Relaxed crystal structures

Fe3Sn4 (C2/m), relaxed in r2SCAN:
{"group": "C2/m", "cell": {"a": 12.493, "b": 4.207, "c": 5.342, "beta": 108.24}, "sites": [["Fe", "2a", 0, 0, 0], ["Fe", "4i", 0.2122, 0, 0.3619], ["Sn", "4i", 0.1741, 0, 0.8247], ["Sn", "4i", 0.4353, 0, 0.684]]}

Fe5Sn (P-3m1), relaxed in r2SCAN:
{"group": "P-3m1", "cell": {"a": 4.176, "c": 5.222}, "sites": [["Fe", "1a", 0, 0, 0], ["Fe", "2d", "1/3", "2/3", 0.1717], ["Fe", "2d", "1/3", "2/3", 0.7068], ["Sn", "1b", 0, 0, 0.5]]}

Fe6Sn23 (Fm-3m), relaxed in r2SCAN:
{"group": "Fm-3m", "cell": {"a": 13.877}, "sites": [["Fe", "24e", 0.2599, 0, 0], ["Sn", "4a", 0, 0, 0], ["Sn", "8c", 0.25, 0.25, 0.25], ["Sn", "32f", 0.3853, 0.3853, 0.3853], ["Sn", "48h", 0, 0.171, 0.171]]}

FeSn3 (Cmce), relaxed in r2SCAN:
{"group": "Cmce", "cell": {"a": 17.65, "b": 6.434, "c": 6.437}, "sites": [["Fe", "8d", 0.0721, 0, 0], ["Sn", "8f", 0, 0.1571, 0.343], ["Sn", "16g", 0.1646, 0.238, 0.7358]]}

Fe2Sn13 (P-1), relaxed in r2SCAN:
{"group": "P-1", "cell": {"a": 6.898, "b": 7.206, "c": 8.834, "alpha": 84.8, "beta": 113.57, "gamma": 93.16}, "sites": [["Fe", "2i", 0.0492, 0.1044, 0.271], ["Sn", "1a", 0, 0, 0], ["Sn", "2i", 0.0199, 0.5423, 0.8348], ["Sn", "2i", 0.1113, 0.1833, 0.5704], ["Sn", "2i", 0.2587, 0.7804, 0.3492], ["Sn", "2i", 0.3602, 0.873, 0.8792], ["Sn", "2i", 0.5213, 0.6161, 0.1911], ["Sn", "2i", 0.4169, 0.2384, 0.3127]]}

FeSn4 (P4/mmm), relaxed in r2SCAN:
{"group": "P4/mmm", "cell": {"a": 6.23, "c": 3.113}, "sites": [["Fe", "1a", 0, 0, 0], ["Sn", "4k", 0.261, 0.261, 0.5]]}
